Relaxed structures: Fm-3m Au(110) on Pm-3m ThRh3(110)

2 cells of Au(110) on 1 of ThRh3(110), with [001] along [001]; the film is strained by −0.4% and −0.4% in the plane and +0.7% along its normal. The learned potential PET-MAD placed the film on the substrate, for up to three pairs of terminations. DFT then relaxed up to 6 Å on each side of the interface, with the rest of the substrate held and the rest of the film rigid, and the same atoms of each slab alone.

The interface (16 Au, 12 Rh and 4 Th atoms), relaxed in r2SCAN+rVV10:
32
Lattice="4.0949 0 0 0 5.791 0 0 0 35.84" pbc="T T F"
Th 0.002 0 7.138
Rh 0 2.888 7.197
Rh 2.048 4.369 8.45
Rh 2.046 1.409 8.453
Rh 4.093 0 9.94
Th 4.091 2.895 9.944
Rh 2.046 1.446 11.406
Rh 2.046 4.338 11.406
Rh 4.094 2.892 12.803
Th 4.094 5.787 12.836
Rh 2.046 1.443 14.277
Rh 2.046 4.34 14.277
Th 4.093 2.891 15.671
Rh 4.093 5.787 15.804
Rh 2.046 1.349 17.098
Rh 2.046 4.431 17.097
Au 4.093 5.784 18.545
Au 4.093 2.889 18.602
Au 2.045 1.436 19.959
Au 2.045 4.338 19.959
Au 4.093 2.886 21.502
Au 4.093 5.781 21.457
Au 2.045 1.433 22.898
Au 2.045 4.337 22.898
Au 4.092 2.884 24.384
Au 4.092 5.78 24.384
Au 2.043 1.437 25.811
Au 2.043 4.332 25.811
Au 4.092 2.882 27.395
Au 4.092 5.777 27.395
Au 2.047 1.433 28.67
Au 2.047 4.329 28.67

The slab of Pm-3m ThRh3(110) alone (12 Rh and 4 Th atoms), relaxed in r2SCAN+rVV10:
16
Lattice="4.0949 0 0 0 5.791 0 0 0 23.04" pbc="T T F"
Th 0.002 0 6.659
Rh 0 2.888 6.717
Rh 2.046 1.409 7.974
Rh 2.048 4.369 7.971
Rh 4.093 0 9.46
Th 4.091 2.895 9.464
Rh 2.046 1.446 10.927
Rh 2.046 4.338 10.927
Rh 4.094 2.893 12.365
Th 4.094 5.788 12.357
Rh 2.046 1.492 13.766
Rh 2.046 4.293 13.766
Rh 4.094 5.79 15.231
Th 4.094 2.894 15.377
Rh 2.046 1.343 16.416
Rh 2.046 4.452 16.414

The strained slab of Fm-3m Au(110) alone (16 Au atoms), relaxed in r2SCAN+rVV10:
16
Lattice="4.0949 0 0 0 5.791 0 0 0 24" pbc="T T F"
Au 0 2.882 6.966
Au 0 5.778 6.966
Au 2.046 1.434 8.246
Au 2.046 4.33 8.246
Au 4.092 2.881 9.826
Au 4.092 5.777 9.826
Au 2.045 1.434 11.252
Au 2.045 4.33 11.252
Au 4.092 2.882 12.747
Au 4.092 5.777 12.747
Au 2.043 1.434 14.174
Au 2.043 4.33 14.174
Au 4.092 2.879 15.758
Au 4.092 5.774 15.758
Au 2.047 1.43 17.034
Au 2.047 4.326 17.034

The interface (16 Au, 12 Rh and 4 Th atoms), relaxed in r2SCAN+rVV10:
32
Lattice="4.0949 0 0 0 5.791 0 0 0 34.56" pbc="T T F"
Rh 2.047 1.321 6.508
Rh 2.047 4.458 6.512
Th 4.092 2.893 7.431
Rh 4.094 0.003 7.72
Rh 2.045 1.501 9.149
Rh 2.05 4.287 9.151
Rh 0 2.898 10.538
Th 0.001 5.79 10.531
Rh 2.048 1.449 11.993
Rh 2.048 4.343 11.993
Rh 0 0 13.384
Th 0 2.896 13.45
Rh 2.047 1.465 14.889
Rh 2.048 4.329 14.889
Th 4.094 0.001 16.161
Rh 0 2.897 16.396
Au 2.047 1.499 17.87
Au 2.047 4.295 17.87
Au 4.094 0.003 19.325
Au 4.094 2.898 19.346
Au 2.046 1.438 20.82
Au 2.046 4.36 20.82
Au 4.093 0.004 22.289
Au 4.093 2.899 22.26
Au 2.045 1.451 23.74
Au 2.045 4.347 23.74
Au 4.09 0.004 25.167
Au 4.09 2.899 25.167
Au 2.045 1.449 26.751
Au 2.045 4.344 26.751
Au 0 0 28.027
Au 0 2.896 28.027

The slab of Pm-3m ThRh3(110) alone (12 Rh and 4 Th atoms), relaxed in r2SCAN+rVV10:
16
Lattice="4.0949 0 0 0 5.791 0 0 0 23.04" pbc="T T F"
Rh 2.047 1.321 6.662
Rh 2.047 4.458 6.666
Th 4.092 2.893 7.584
Rh 4.094 0.003 7.873
Rh 2.045 1.501 9.303
Rh 2.05 4.287 9.305
Rh 0 2.898 10.692
Th 0.001 5.79 10.684
Rh 2.048 1.43 12.133
Rh 2.049 4.362 12.133
Rh 0.001 0 13.608
Th 0 2.896 13.567
Rh 2.048 1.434 15.092
Rh 2.048 4.36 15.093
Rh 0.001 2.897 16.331
Th 0.002 0.003 16.383

The interface (16 Au, 12 Rh and 4 Th atoms), relaxed in r2SCAN+rVV10:
32
Lattice="4.0949 0 0 0 5.791 0 0 0 35.84" pbc="T T F"
Rh 2.046 1.17 6.713
Th 0.003 3.034 7.612
Rh 4.093 0.074 7.848
Rh 2.047 4.336 9.125
Rh 2.047 1.533 9.276
Rh 4.093 2.902 10.602
Th 0.002 5.781 10.651
Rh 2.047 1.448 12.06
Rh 2.047 4.343 12.06
Th 0 2.923 13.469
Rh 0 0.03 13.551
Rh 2.048 1.5 14.971
Rh 2.048 4.398 14.968
Rh 4.094 2.978 16.334
Th 0.001 0.101 16.391
Rh 2.047 3.529 17.65
Au 4.094 1.931 18.922
Au 4.094 4.789 19.122
Au 2.047 0.48 20.31
Au 2.046 3.332 20.451
Au 4.094 1.871 21.893
Au 4.094 4.806 21.971
Au 2.046 0.445 23.358
Au 2.046 3.322 23.352
Au 4.093 1.873 24.843
Au 4.093 4.768 24.843
Au 2.044 0.425 26.27
Au 2.044 3.321 26.27
Au 4.093 1.87 27.854
Au 4.093 4.765 27.854
Au 2.048 0.421 29.129
Au 2.048 3.317 29.129

The slab of Pm-3m ThRh3(110) alone (12 Rh and 4 Th atoms), relaxed in r2SCAN+rVV10:
16
Lattice="4.0949 0 0 0 5.791 0 0 0 24" pbc="T T F"
Rh 2.046 1.17 6.649
Th 0.003 3.034 7.547
Rh 4.093 0.074 7.783
Rh 2.047 4.336 9.06
Rh 2.047 1.533 9.211
Rh 4.093 2.902 10.537
Th 0.002 5.781 10.586
Rh 2.047 1.448 11.995
Rh 2.047 4.343 11.995
Th 0 2.928 13.414
Rh 0 0.049 13.512
Rh 2.048 4.503 14.819
Rh 2.048 1.526 14.955
Rh 0.001 3.045 16.23
Th 0.001 0.213 16.47
Rh 2.048 4.09 17.354
